Relaxed structures: Fm-3m Co2MnGa(110) on F-43m GaAs(110)

1 cell of Co2MnGa(110) on 1 of GaAs(110), with [1-10] along [1-10]; the film is strained by −0.2% and −0.2% in the plane and +0.2% along its normal. The learned potential PET-MAD placed the film on the substrate, for up to three pairs of terminations. DFT then relaxed up to 6 Å on each side of the interface, with the rest of the substrate held and the rest of the film rigid, and the same atoms of each slab alone.

The interface (12 As, 12 Co, 18 Ga and 6 Mn atoms), relaxed in r2SCAN+rVV10:
48
Lattice="3.9949 0 0 0 5.6497 0 0 0 48" pbc="T T F"
As 3.987 1.229 6.875
Ga 1.99 2.421 7.544
Ga 3.994 0.015 9.028
As 1.995 4.246 9.128
As 3.994 1.387 11.094
Ga 1.997 2.811 11.126
Ga 0 0 13.107
As 1.998 4.237 13.107
As 0 1.412 15.105
Ga 1.998 2.825 15.105
Ga 0 0 17.102
As 1.998 4.237 17.102
As 0 1.412 19.1
Ga 1.998 2.825 19.1
Ga 0 0 21.097
As 1.998 4.237 21.097
As 0 1.412 23.095
Ga 1.998 2.825 23.095
As 1.995 4.23 25.091
Ga 3.994 5.638 25.085
As 3.992 1.383 27.09
Ga 1.994 2.799 27.072
Ga 0.023 0.022 29.098
As 2.001 3.939 29.246
Co 1.962 5.605 30.973
Co 1.965 2.673 31.138
Mn 3.965 4.09 31.138
Ga 3.96 1.359 31.236
Mn 1.962 1.274 33.127
Ga 1.963 4.131 33.107
Co 3.96 5.52 33.146
Co 3.961 2.718 33.182
Ga 3.956 1.279 35.15
Co 1.959 2.697 35.134
Co 1.959 5.512 35.143
Mn 3.956 4.113 35.16
Mn 1.955 1.28 37.149
Co 3.952 2.692 37.149
Ga 1.955 4.104 37.149
Co 3.952 5.517 37.149
Ga 3.952 1.28 39.154
Co 1.955 2.692 39.154
Mn 3.952 4.104 39.154
Co 1.955 5.517 39.154
Mn 1.955 1.28 41.159
Co 3.952 2.692 41.159
Ga 1.955 4.104 41.159
Co 3.952 5.517 41.159

The strained slab of Fm-3m Co2MnGa(110) alone (12 Co, 6 Ga and 6 Mn atoms), relaxed in r2SCAN+rVV10:
24
Lattice="3.9949 0 0 0 5.6497 0 0 0 23.04" pbc="T T F"
Co 1.606 0.198 6.441
Co 1.606 2.961 6.442
Ga 3.603 1.579 6.538
Mn 3.603 4.404 6.551
Co 3.603 0.161 8.526
Mn 1.606 1.579 8.497
Co 3.603 2.998 8.525
Ga 1.606 4.404 8.496
Co 1.606 0.159 10.521
Ga 3.603 1.579 10.523
Co 1.606 3 10.521
Mn 3.603 4.404 10.528
Co 3.603 0.167 12.522
Mn 1.606 1.579 12.522
Co 3.603 2.992 12.522
Ga 1.606 4.404 12.522
Co 1.606 0.167 14.528
Ga 3.603 1.579 14.528
Co 1.606 2.992 14.528
Mn 3.603 4.404 14.528
Co 3.603 0.167 16.533
Mn 1.606 1.579 16.533
Co 3.603 2.992 16.533
Ga 1.606 4.404 16.533
